Relaxed structures: P3121 BaZnO2(0001) on P-3m1 BaMg2P2(0001)

4 cells of BaZnO2(0001) on 7 of BaMg2P2(0001), with [11-20] along [5-4-10]; the film is strained by −1.8% and −1.8% in the plane and +2.1% along its normal. The learned potential PET-MAD placed the film on the substrate, for up to three pairs of terminations. DFT then relaxed up to 6 Å on each side of the interface, with the rest of the substrate held and the rest of the film rigid, and the same atoms of each slab alone.

The interface (57 Ba, 42 Mg, 72 O, 42 P and 36 Zn atoms), relaxed in r2SCAN+rVV10:
249
Lattice="-2.175 11.3017 0 -8.7 -7.5345 0 0 0 56" pbc="T T F"
Mg -8.706 -2.51 7.239
Mg -4.356 -2.51 7.239
Mg -6.531 1.257 7.239
Mg -2.181 1.257 7.239
Mg -8.706 5.025 7.239
Mg -4.356 5.025 7.239
Mg -2.181 8.792 7.239
P -8.704 -5.023 7.791
P -6.529 -1.256 7.791
P -2.179 -1.256 7.791
P -8.704 2.512 7.791
P -4.354 2.512 7.791
P -6.529 6.279 7.791
P -2.179 6.279 7.791
Ba -8.699 -7.531 9.972
Ba -6.524 -3.764 9.972
Ba -8.699 0.003 9.972
Ba -4.349 0.003 9.972
Ba -6.524 3.77 9.972
Ba -2.174 3.77 9.972
Ba -4.349 7.538 9.972
P -8.7 -2.512 12.057
P -4.35 -2.511 12.057
P -6.525 1.256 12.057
P -2.175 1.256 12.057
P -8.7 5.023 12.057
P -4.35 5.023 12.057
P -2.175 8.79 12.057
Mg -8.7 -5.023 12.816
Mg -6.525 -1.256 12.816
Mg -2.175 -1.256 12.816
Mg -8.7 2.512 12.816
Mg -4.35 2.512 12.816
Mg -6.525 6.279 12.816
Mg -2.175 6.279 12.816
Mg -8.7 -2.512 14.674
Mg -4.35 -2.511 14.674
Mg -6.525 1.256 14.674
Mg -2.175 1.256 14.674
Mg -8.7 5.023 14.674
Mg -4.35 5.023 14.674
Mg -2.175 8.79 14.674
P -8.7 -5.023 15.432
P -6.525 -1.256 15.432
P -2.175 -1.256 15.432
P -8.7 2.512 15.432
P -4.35 2.512 15.432
P -6.525 6.279 15.432
P -2.175 6.279 15.432
Ba -6.525 -3.767 17.534
Ba -8.7 0 17.534
Ba -4.35 0 17.534
Ba 0 0 17.534
Ba -6.525 3.767 17.534
Ba -2.175 3.767 17.534
Ba -4.35 7.535 17.534
P -8.7 -2.512 19.636
P -4.35 -2.511 19.636
P -6.525 1.256 19.636
P -2.175 1.256 19.636
P -8.7 5.023 19.636
P -4.35 5.023 19.636
P -2.175 8.79 19.636
Mg -8.7 -5.023 20.395
Mg -6.525 -1.256 20.395
Mg -2.175 -1.256 20.395
Mg -8.7 2.512 20.395
Mg -4.35 2.512 20.395
Mg -6.525 6.279 20.395
Mg -2.175 6.279 20.395
Mg -8.7 -2.512 22.252
Mg -4.35 -2.511 22.252
Mg -6.525 1.256 22.252
Mg -2.175 1.256 22.252
Mg -8.7 5.023 22.252
Mg -4.35 5.023 22.252
Mg -2.175 8.79 22.252
P -8.7 -5.023 23.011
P -6.525 -1.256 23.011
P -2.175 -1.256 23.011
P -8.7 2.512 23.011
P -4.35 2.512 23.011
P -6.525 6.279 23.011
P -2.175 6.279 23.011
Ba -4.33 7.562 24.938
Ba -6.623 3.752 25.021
Ba -4.379 -0.069 25.102
Ba -2.115 3.743 25.103
Ba -8.613 -7.449 25.222
Ba -8.567 -0.067 25.183
Ba -6.619 -3.692 25.265
P -4.484 5.076 26.826
P -1.995 8.738 26.889
P -4.235 -2.551 27.147
P -2.307 1.05 27.197
P -8.914 -2.487 27.409
P -6.606 1.349 27.613
P -8.846 5.361 27.608
Mg -4.286 2.618 27.698
Mg -6.529 6.331 27.831
Mg -4.089 9.581 27.799
Mg -2.364 6.451 27.917
Zn -8.914 1.318 28.472
Mg -5.808 -1.134 28.672
Zn -7.509 -3.839 28.827
Mg -7.149 3.781 28.753
Mg -1.681 2.792 29.102
Zn -4.276 5.139 29.206
Zn -2.935 0.068 29.275
O -3.562 3.364 29.371
O -3.961 9.739 29.729
O -6.144 5.461 29.793
O -3.028 6.515 29.852
O -6.484 -2.497 30.026
O -4.598 -0.472 30.224
Ba -10.376 4.001 30.203
O -9.689 1.227 30.282
O -8.885 -4.215 30.407
O -7.487 2.994 30.43
Ba -3.732 -3.204 30.464
O -1.995 1.224 30.46
Ba -9.107 -1.453 30.621
Zn -2.834 8.367 30.707
Ba -4.966 2.036 30.885
Zn -5.832 -1.259 31.499
Zn -6.94 4.524 31.455
Zn -1.393 2.549 31.732
O -4.028 8.489 32.341
O -8.446 5.063 32.446
O -7.272 -0.6 32.476
Ba -8.315 1.754 32.533
Ba -7.08 -3.918 32.565
Ba -2.563 -0.265 32.611
O -2.93 3.158 32.602
Ba -3.683 5.619 32.626
O -4.851 -2.411 32.824
O -5.91 3.446 32.889
O -1.576 6.909 32.935
O -0.535 1.274 32.981
Zn -9.791 4.545 33.823
Zn -5.458 8.281 33.782
Zn -8.731 -1.104 33.861
Zn -4.393 2.705 33.867
O -8.348 -2.759 34.679
O -3.998 1.008 34.679
O -9.435 2.892 34.679
O -5.085 6.659 34.679
Ba -5.781 -0.875 34.945
Ba -1.431 2.893 34.945
Ba -6.869 4.776 34.945
Ba -2.519 8.543 34.945
O -7.069 -5.453 35.209
O -2.719 -1.686 35.209
O -8.156 0.198 35.209
O -3.806 3.965 35.209
Zn -7.301 -3.782 36.077
Zn -2.951 -0.015 36.077
Zn -8.389 1.869 36.077
Zn -4.039 5.636 36.077
O -6.059 -2.648 36.963
O -1.709 1.119 36.963
O -7.147 3.003 36.963
O -2.797 6.77 36.963
Ba -8.975 -1.363 37.226
Ba -4.625 2.404 37.226
Ba -10.063 4.287 37.226
Ba -5.713 8.055 37.226
O -8.713 -3.963 37.488
O -4.363 -0.196 37.488
O -9.801 1.688 37.488
O -5.451 5.455 37.488
Zn -5.699 -1.228 38.356
Zn -1.349 2.539 38.356
Zn -6.786 4.423 38.356
Zn -2.436 8.19 38.356
O -7.304 -0.722 39.239
O -2.954 3.045 39.239
O -8.392 4.929 39.239
O -4.041 8.696 39.239
Ba -6.957 -3.887 39.508
Ba -2.607 -0.12 39.508
Ba -8.044 1.764 39.508
Ba -3.694 5.531 39.508
O -4.84 -2.359 39.774
O -0.49 1.408 39.774
O -5.927 3.292 39.774
O -1.577 7.059 39.774
Zn -8.714 -1.115 40.641
Zn -4.364 2.653 40.641
Zn -9.801 4.536 40.641
Zn -5.451 8.304 40.641
O -8.348 -2.759 41.522
O -3.998 1.008 41.522
O -9.435 2.892 41.522
O -5.085 6.659 41.522
Ba -5.781 -0.875 41.788
Ba -1.431 2.893 41.788
Ba -6.869 4.776 41.788
Ba -2.519 8.543 41.788
O -7.069 -5.453 42.052
O -2.719 -1.686 42.052
O -8.156 0.198 42.052
O -3.806 3.965 42.052
Zn -7.301 -3.782 42.92
Zn -2.951 -0.015 42.92
Zn -8.389 1.869 42.92
Zn -4.039 5.636 42.92
O -1.711 1.114 43.78
O -2.798 6.764 43.78
O -6.136 -2.611 43.867
Ba -4.726 2.339 43.932
O -7.223 3.04 43.867
Ba -5.813 7.989 43.932
Ba -8.966 -1.313 44.107
Ba -10.053 4.338 44.107
O -8.831 -3.912 44.22
O -9.918 1.739 44.22
O -4.355 -0.25 44.352
O -5.442 5.401 44.352
Zn -1.464 2.628 45.144
Zn -2.551 8.279 45.144
Zn -5.665 -1.26 45.289
Zn -6.752 4.391 45.289
O -3.186 2.946 45.913
O -4.274 8.597 45.913
O -7.257 -0.711 46.187
O -8.344 4.94 46.187
Ba -2.409 -0.17 46.3
Ba -3.497 5.48 46.3
Ba -7.212 -3.859 46.414
Ba -8.299 1.792 46.414
O -0.501 1.609 46.504
O -1.589 7.26 46.504
O -4.918 -2.295 46.899
O -6.006 3.356 46.899
Zn -4.493 2.342 47.22
Zn -5.58 7.992 47.22
Zn -8.809 -1.134 47.474
Zn -9.896 4.516 47.474
O -9.345 -2.906 47.635
O -10.432 2.745 47.635
O -3.905 0.937 48.224
O -4.992 6.588 48.224
Ba -5.924 -0.529 48.563
Ba -7.011 5.122 48.563
O -7.284 -5.405 48.735
O -8.372 0.246 48.735
Ba -1.115 2.626 48.757
Ba -2.202 8.277 48.757

The strained slab of P3121 BaZnO2(0001) alone (36 Ba, 72 O and 36 Zn atoms), relaxed in r2SCAN+rVV10:
144
Lattice="-2.175 11.3017 0 -8.7 -7.5345 0 0 0 33.6" pbc="T T F"
O -1.938 1.979 7.222
O -3.026 7.63 7.223
O -5.779 -2.034 7.252
O -6.866 3.617 7.252
Zn -7.107 -3.117 7.435
Zn -2.735 0.34 7.411
Zn -8.194 2.533 7.435
Zn -3.824 5.991 7.411
Ba -8.314 -6.624 8.021
Ba -3.388 -2.846 7.953
Ba -9.402 -0.973 8.021
O -1.45 -0.867 7.978
Ba -4.476 2.804 7.953
O -2.539 4.783 7.978
O -8.38 -3.947 8.308
O -9.467 1.703 8.307
O -4.331 0.247 8.434
O -5.42 5.899 8.434
Zn -1.602 3.226 8.69
Zn -2.689 8.877 8.69
Zn -5.663 -0.98 9.027
Zn -6.75 4.67 9.027
O -7.3 -0.771 9.949
O -8.388 4.88 9.949
O -2.826 2.961 10.173
O -3.914 8.612 10.173
O -4.789 -2.309 10.386
Ba -2.482 -0.044 10.448
O -0.394 1.428 10.45
O -5.877 3.341 10.386
Ba -3.57 5.607 10.447
O -1.482 7.079 10.45
Ba -6.863 -3.916 10.488
Ba -7.95 1.735 10.488
Zn -8.719 -1.16 11.359
Zn -4.364 2.657 11.36
Zn -9.806 4.491 11.359
Zn -5.451 8.308 11.36
O -8.351 -2.755 12.294
O -4.001 1.012 12.294
O -9.438 2.896 12.294
O -5.088 6.663 12.294
Ba -5.784 -0.871 12.561
Ba -1.434 2.896 12.561
Ba -6.871 4.78 12.561
Ba -2.521 8.547 12.561
O -7.071 -5.449 12.825
O -2.721 -1.682 12.825
O -8.159 0.202 12.825
O -3.809 3.969 12.825
Zn -7.304 -3.779 13.692
Zn -2.954 -0.011 13.692
Zn -8.392 1.872 13.692
Zn -4.042 5.639 13.692
O -6.062 -2.645 14.579
O -1.712 1.123 14.579
O -7.149 3.006 14.579
O -2.8 6.773 14.579
Ba -8.978 -1.36 14.842
Ba -4.628 2.407 14.842
Ba -10.066 4.291 14.842
Ba -5.716 8.058 14.842
O -8.716 -3.96 15.104
O -4.366 -0.192 15.104
O -9.804 1.691 15.104
O -5.454 5.458 15.104
Zn -5.701 -1.224 15.971
Zn -1.351 2.543 15.971
Zn -6.789 4.426 15.971
Zn -2.439 8.194 15.971
O -7.307 -0.718 16.855
O -2.957 3.049 16.855
O -8.394 4.933 16.855
O -4.044 8.7 16.855
Ba -6.96 -3.883 17.124
Ba -2.61 -0.116 17.124
Ba -8.047 1.768 17.124
Ba -3.697 5.535 17.124
O -4.842 -2.355 17.389
O -0.492 1.412 17.389
O -5.93 3.295 17.389
O -1.58 7.063 17.389
Zn -8.717 -1.111 18.256
Zn -4.367 2.656 18.256
Zn -9.804 4.54 18.256
Zn -5.454 8.307 18.256
O -8.351 -2.755 19.137
O -4.001 1.012 19.137
O -9.438 2.896 19.137
O -5.088 6.663 19.137
Ba -5.784 -0.871 19.404
Ba -1.434 2.896 19.404
Ba -6.871 4.78 19.404
Ba -2.521 8.547 19.404
O -7.071 -5.449 19.668
O -2.721 -1.682 19.668
O -8.159 0.202 19.668
O -3.809 3.969 19.668
Zn -7.304 -3.779 20.535
Zn -2.954 -0.011 20.535
Zn -8.392 1.872 20.535
Zn -4.042 5.639 20.535
O -1.714 1.117 21.395
O -2.801 6.768 21.395
O -6.138 -2.608 21.483
Ba -4.729 2.342 21.548
O -7.226 3.043 21.483
Ba -5.816 7.993 21.548
Ba -8.969 -1.309 21.723
Ba -10.056 4.342 21.723
O -8.833 -3.908 21.835
O -9.921 1.742 21.835
O -4.358 -0.247 21.967
O -5.445 5.404 21.967
Zn -1.466 2.631 22.76
Zn -2.554 8.282 22.76
Zn -5.668 -1.257 22.905
Zn -6.755 4.394 22.905
O -3.189 2.95 23.529
O -4.277 8.6 23.529
O -7.26 -0.707 23.802
O -8.347 4.943 23.802
Ba -2.412 -0.167 23.915
Ba -3.5 5.484 23.915
Ba -7.215 -3.856 24.029
Ba -8.302 1.795 24.029
O -0.504 1.613 24.12
O -1.592 7.263 24.12
O -4.921 -2.291 24.514
O -6.009 3.36 24.514
Zn -4.496 2.345 24.836
Zn -5.583 7.996 24.836
Zn -8.812 -1.131 25.089
Zn -9.899 4.52 25.089
O -9.348 -2.903 25.251
O -10.435 2.748 25.251
O -3.908 0.941 25.839
O -4.995 6.591 25.839
Ba -5.927 -0.525 26.178
Ba -7.014 5.126 26.178
O -7.287 -5.401 26.351
O -8.375 0.25 26.351
Ba -1.117 2.63 26.373
Ba -2.205 8.281 26.373

The interface (57 Ba, 42 Mg, 72 O, 42 P and 36 Zn atoms), relaxed in r2SCAN+rVV10:
249
Lattice="-2.175 11.3017 0 -8.7 -7.5345 0 0 0 56" pbc="T T F"
Mg -8.706 -2.51 7.08
Mg -4.356 -2.51 7.08
Mg -6.531 1.257 7.08
Mg -2.181 1.257 7.08
Mg -8.706 5.025 7.08
Mg -4.356 5.025 7.08
Mg -2.181 8.792 7.08
P -8.704 -5.023 7.632
P -6.529 -1.256 7.632
P -2.179 -1.256 7.632
P -8.704 2.512 7.632
P -4.354 2.512 7.632
P -6.529 6.279 7.632
P -2.179 6.279 7.632
Ba -8.699 -7.531 9.813
Ba -6.524 -3.764 9.813
Ba -8.699 0.003 9.813
Ba -4.349 0.003 9.813
Ba -6.524 3.77 9.813
Ba -2.174 3.77 9.813
Ba -4.349 7.538 9.813
P -8.7 -2.512 11.898
P -4.35 -2.511 11.898
P -6.525 1.256 11.898
P -2.175 1.256 11.898
P -8.7 5.023 11.898
P -4.35 5.023 11.898
P -2.175 8.79 11.898
Mg -8.7 -5.023 12.657
Mg -6.525 -1.256 12.657
Mg -2.175 -1.256 12.657
Mg -8.7 2.512 12.657
Mg -4.35 2.512 12.657
Mg -6.525 6.279 12.657
Mg -2.175 6.279 12.657
Mg -8.7 -2.512 14.514
Mg -4.35 -2.511 14.514
Mg -6.525 1.256 14.514
Mg -2.175 1.256 14.514
Mg -8.7 5.023 14.514
Mg -4.35 5.023 14.514
Mg -2.175 8.79 14.514
P -8.7 -5.023 15.273
P -6.525 -1.256 15.273
P -2.175 -1.256 15.273
P -8.7 2.512 15.273
P -4.35 2.512 15.273
P -6.525 6.279 15.273
P -2.175 6.279 15.273
Ba -6.525 -3.767 17.375
Ba -8.7 0 17.375
Ba -4.35 0 17.375
Ba 0 0 17.375
Ba -6.525 3.767 17.375
Ba -2.175 3.767 17.375
Ba -4.35 7.535 17.375
P -8.7 -2.512 19.476
P -4.35 -2.511 19.476
P -6.525 1.256 19.476
P -2.175 1.256 19.476
P -8.7 5.023 19.476
P -4.35 5.023 19.476
P -2.175 8.79 19.476
Mg -8.7 -5.023 20.235
Mg -6.525 -1.256 20.235
Mg -2.175 -1.256 20.235
Mg -8.7 2.512 20.235
Mg -4.35 2.512 20.235
Mg -6.525 6.279 20.235
Mg -2.175 6.279 20.235
Mg -8.7 -2.512 22.093
Mg -4.35 -2.511 22.093
Mg -6.525 1.256 22.093
Mg -2.175 1.256 22.093
Mg -8.7 5.023 22.093
Mg -4.35 5.023 22.093
Mg -2.175 8.79 22.093
P -8.7 -5.023 22.852
P -6.525 -1.256 22.852
P -2.175 -1.256 22.852
P -8.7 2.512 22.852
P -4.35 2.512 22.852
P -6.525 6.279 22.852
P -2.175 6.279 22.852
Ba -6.483 -3.811 24.761
Ba -8.812 0.088 24.866
Ba -4.287 0.066 24.876
Ba -2.188 11.197 24.897
Ba -2.19 3.805 25.017
Ba -6.427 3.786 25.09
Ba -4.47 7.393 25.265
P -2.103 1.267 26.949
P -4.464 -2.274 27.005
P -8.606 5.077 26.966
P -2.228 8.69 27.042
Mg -6.674 -1.161 27.125
P -6.624 1.3 27.105
Mg -8.606 -5.265 27.402
P -4.205 4.786 27.395
P -8.529 -2.734 27.545
Mg -2.264 -1.079 27.928
Mg -8.834 2.557 27.864
Mg -4.314 2.218 27.979
Mg -2.14 6.152 28.08
Mg -5.83 -3.993 28.197
Ba -6.753 4.613 29.724
O -8.931 2.946 29.763
O -2.192 -1.011 29.883
O -4.036 1.719 29.884
Ba -1.916 3.345 29.942
Ba -5.502 -0.541 29.961
O -5.428 -4.186 30.101
O -2.093 6.052 30.113
Ba -2.41 8.821 30.156
Zn -2.789 0.437 30.923
Zn -6.93 -3.74 31.078
Zn -8.06 2.004 31.142
Zn -3.607 5.946 31.173
O -8.543 -4.428 31.619
O -6.899 0.631 31.643
O -5.023 4.966 31.794
Ba -3.831 -3.134 32.121
O -4.061 -0.513 32.098
Ba -10.222 4.221 32.123
Ba -8.968 -1.148 32.179
O -9.623 1.454 32.189
O -6.558 -2.253 32.319
O -2.233 1.739 32.301
Ba -4.924 2.286 32.307
O -7.681 3.711 32.33
O -3.532 7.439 32.472
Zn -5.645 -0.77 33.233
Zn -1.056 2.946 33.232
Zn -6.5 4.866 33.239
Zn -2.334 8.587 33.441
O -1.283 4.644 34.091
O -6.731 6.505 34.144
O -2.544 10.301 34.231
Ba -2.717 0.024 34.414
O -5.745 0.739 34.392
Ba -8.057 1.931 34.41
Ba -6.938 -3.708 34.513
Ba -3.71 5.687 34.489
O -8.715 -5.598 34.634
O -4.528 -1.889 34.671
O -9.896 0.046 34.741
O -5.507 3.816 34.685
Zn -8.39 -7.239 35.586
Zn -4.04 -3.472 35.586
Zn -9.477 -1.588 35.586
Zn -5.127 2.179 35.586
O -7.902 -2.185 36.467
O -3.552 1.582 36.467
O -8.99 3.466 36.467
O -4.64 7.233 36.467
Ba -5.784 -0.689 36.733
Ba -1.434 3.078 36.733
Ba -6.871 4.961 36.733
Ba -2.521 8.729 36.733
O -5.419 -3.836 36.997
O -1.069 -0.069 36.997
O -6.506 1.814 36.997
O -2.156 5.582 36.997
Zn -7.039 -3.367 37.865
Zn -2.689 0.4 37.865
Zn -8.126 2.284 37.865
Zn -3.776 6.051 37.865
O -8.339 -4.435 38.752
O -3.989 -0.667 38.752
O -9.426 1.216 38.752
O -5.076 4.983 38.752
Ba -8.106 -7.016 39.014
Ba -3.756 -3.249 39.014
Ba -9.194 -1.365 39.014
Ba -4.844 2.402 39.014
O -6.658 -1.996 39.276
O -2.308 1.772 39.276
O -7.745 3.655 39.276
O -3.396 7.422 39.276
Zn -5.446 -0.822 40.144
Zn -1.096 2.946 40.144
Zn -6.534 4.829 40.144
Zn -2.184 8.597 40.144
O -5.718 0.84 41.027
O -1.368 4.607 41.027
O -6.805 6.491 41.027
O -2.455 10.258 41.027
Ba -6.985 -3.723 41.296
Ba -2.635 0.044 41.296
Ba -8.072 1.927 41.296
Ba -3.722 5.695 41.296
O -8.799 -5.601 41.562
O -4.449 -1.833 41.562
O -9.887 0.05 41.562
O -5.537 3.818 41.562
Zn -8.39 -7.239 42.429
Zn -4.04 -3.472 42.429
Zn -9.477 -1.588 42.429
Zn -5.127 2.179 42.429
O -7.902 -2.185 43.31
O -3.552 1.582 43.31
O -8.99 3.466 43.31
O -4.64 7.233 43.31
Ba -5.784 -0.689 43.576
Ba -1.434 3.078 43.576
Ba -6.871 4.961 43.576
Ba -2.521 8.729 43.576
O -5.419 -3.836 43.84
O -1.069 -0.069 43.84
O -6.506 1.814 43.84
O -2.156 5.582 43.84
Zn -7.028 -3.332 44.771
Zn -2.639 0.403 44.775
Zn -8.077 2.287 44.775
Zn -3.766 6.086 44.771
Ba -8.019 -6.9 45.647
Ba -4.756 2.518 45.647
O -8.377 -4.3 45.747
Ba -3.745 -3.068 45.693
Ba -9.182 -1.184 45.693
O -3.963 -0.539 45.668
O -9.401 1.345 45.668
O -5.114 5.118 45.747
O -6.528 -1.856 45.961
O -3.266 7.562 45.961
O -2.264 1.829 46.168
O -7.702 3.712 46.168
Zn -1.256 3.127 47.104
Zn -6.693 5.011 47.104
Zn -6.155 -0.676 47.458
Zn -2.893 8.742 47.458
O -1.686 4.889 47.692
O -7.124 6.773 47.692
O -5.517 1.169 47.822
O -2.254 10.587 47.822
Ba -3.156 -0.117 48.119
Ba -8.594 1.767 48.119
Ba -7.221 -3.364 48.184
O -7.961 -0.704 48.18
Ba -3.958 6.054 48.184
O -4.698 8.714 48.18
Zn -4.221 -3.11 48.715
Zn -9.658 -1.227 48.715
Zn -0.159 0.806 48.687
Zn -5.596 2.689 48.687
O -9.102 -5.032 48.856
O -5.223 -1.586 48.907
O -5.84 4.387 48.856
O -1.961 7.832 48.907

The strained slab of P3121 BaZnO2(0001) alone (36 Ba, 72 O and 36 Zn atoms), relaxed in r2SCAN+rVV10:
144
Lattice="-2.175 11.3017 0 -8.7 -7.5345 0 0 0 33.6" pbc="T T F"
O -3.71 1.409 7.249
O -9.147 3.292 7.249
Ba -5.409 -0.568 7.259
Ba -2.147 8.85 7.259
Ba -1.83 3.129 7.436
Ba -7.267 5.012 7.436
O -5.335 -3.771 7.731
O -2.072 5.647 7.732
O -1.466 -1.035 8.377
O -6.903 0.849 8.377
Zn -2.727 0.326 8.512
Zn -8.165 2.21 8.512
Zn -6.86 -3.606 8.727
Zn -3.598 5.812 8.727
O -8.484 -4.42 9.084
O -5.222 4.998 9.084
O -4.217 -0.515 9.485
O -9.655 1.369 9.485
Ba -5.018 2.244 9.577
Ba -10.455 4.127 9.577
Ba -3.637 -3.058 9.692
Ba -9.075 -1.174 9.692
O -2.333 1.891 9.801
O -7.771 3.774 9.801
O -6.717 -2.173 10.042
O -3.455 7.245 10.042
Zn -1.06 2.99 10.703
Zn -6.498 4.874 10.703
Zn -5.597 -0.835 10.827
Zn -2.335 8.583 10.827
O -1.282 4.638 11.62
O -6.719 6.522 11.62
O -5.792 0.811 11.76
O -2.53 10.229 11.76
Ba -2.668 0.107 11.879
Ba -8.105 1.991 11.879
Ba -6.966 -3.787 12.042
Ba -3.703 5.631 12.042
O -8.811 -5.614 12.121
O -5.549 3.804 12.121
O -4.415 -1.816 12.193
O -9.852 0.067 12.193
Zn -8.39 -7.228 13.054
Zn -4.04 -3.461 13.054
Zn -9.478 -1.577 13.054
Zn -5.128 2.19 13.054
O -7.903 -2.175 13.936
O -3.553 1.593 13.936
O -8.99 3.476 13.936
O -4.64 7.243 13.936
Ba -5.784 -0.679 14.202
Ba -1.434 3.089 14.202
Ba -6.872 4.972 14.202
Ba -2.522 8.739 14.202
O -5.419 -3.826 14.466
O -1.069 -0.058 14.466
O -6.507 1.825 14.466
O -2.157 5.592 14.466
Zn -7.039 -3.357 15.334
Zn -2.689 0.411 15.334
Zn -8.127 2.294 15.334
Zn -3.777 6.061 15.334
O -8.339 -4.424 16.22
O -3.989 -0.657 16.22
O -9.427 1.227 16.22
O -5.077 4.994 16.22
Ba -8.107 -7.005 16.483
Ba -3.757 -3.238 16.483
Ba -9.194 -1.354 16.483
Ba -4.844 2.413 16.483
O -6.658 -1.985 16.745
O -2.308 1.782 16.745
O -7.746 3.666 16.745
O -3.396 7.433 16.745
Zn -5.446 -0.811 17.613
Zn -1.096 2.956 17.613
Zn -6.534 4.84 17.613
Zn -2.184 8.607 17.613
O -5.718 0.85 18.496
O -1.368 4.618 18.496
O -6.806 6.501 18.496
O -2.456 10.268 18.496
Ba -6.985 -3.713 18.765
Ba -2.635 0.055 18.765
Ba -8.073 1.938 18.765
Ba -3.723 5.705 18.765
O -8.8 -5.59 19.03
O -4.45 -1.823 19.03
O -9.887 0.061 19.03
O -5.537 3.828 19.03
Zn -8.39 -7.228 19.897
Zn -4.04 -3.461 19.897
Zn -9.478 -1.577 19.897
Zn -5.128 2.19 19.897
O -7.903 -2.175 20.779
O -3.553 1.593 20.779
O -8.99 3.476 20.779
O -4.64 7.243 20.779
Ba -5.784 -0.679 21.045
Ba -1.434 3.089 21.045
Ba -6.872 4.972 21.045
Ba -2.522 8.739 21.045
O -5.419 -3.826 21.309
O -1.069 -0.058 21.309
O -6.507 1.825 21.309
O -2.157 5.592 21.309
Zn -7.029 -3.321 22.239
Zn -2.639 0.414 22.243
Zn -8.077 2.298 22.243
Zn -3.766 6.097 22.239
Ba -8.019 -6.889 23.116
O -3.964 -0.528 23.136
O -9.401 1.355 23.136
Ba -4.757 2.529 23.116
O -8.377 -4.289 23.215
Ba -3.745 -3.057 23.161
Ba -9.182 -1.173 23.161
O -5.114 5.129 23.215
O -6.529 -1.846 23.429
O -3.266 7.573 23.429
O -2.264 1.84 23.636
O -7.702 3.723 23.636
Zn -1.256 3.138 24.572
Zn -6.694 5.021 24.572
Zn -6.156 -0.665 24.926
Zn -2.893 8.753 24.926
O -1.686 4.9 25.161
O -7.124 6.784 25.161
O -5.517 1.18 25.29
O -2.255 10.598 25.29
O -7.961 -0.694 25.648
Ba -3.157 -0.106 25.588
Ba -8.595 1.778 25.588
O -4.699 8.724 25.648
Ba -7.221 -3.353 25.652
Ba -3.959 6.065 25.652
Zn -4.221 -3.1 26.183
Zn -9.658 -1.216 26.183
Zn -0.159 0.816 26.155
Zn -5.597 2.7 26.155
O -9.103 -5.021 26.325
O -5.84 4.397 26.325
O -5.223 -1.576 26.376
O -1.961 7.842 26.376
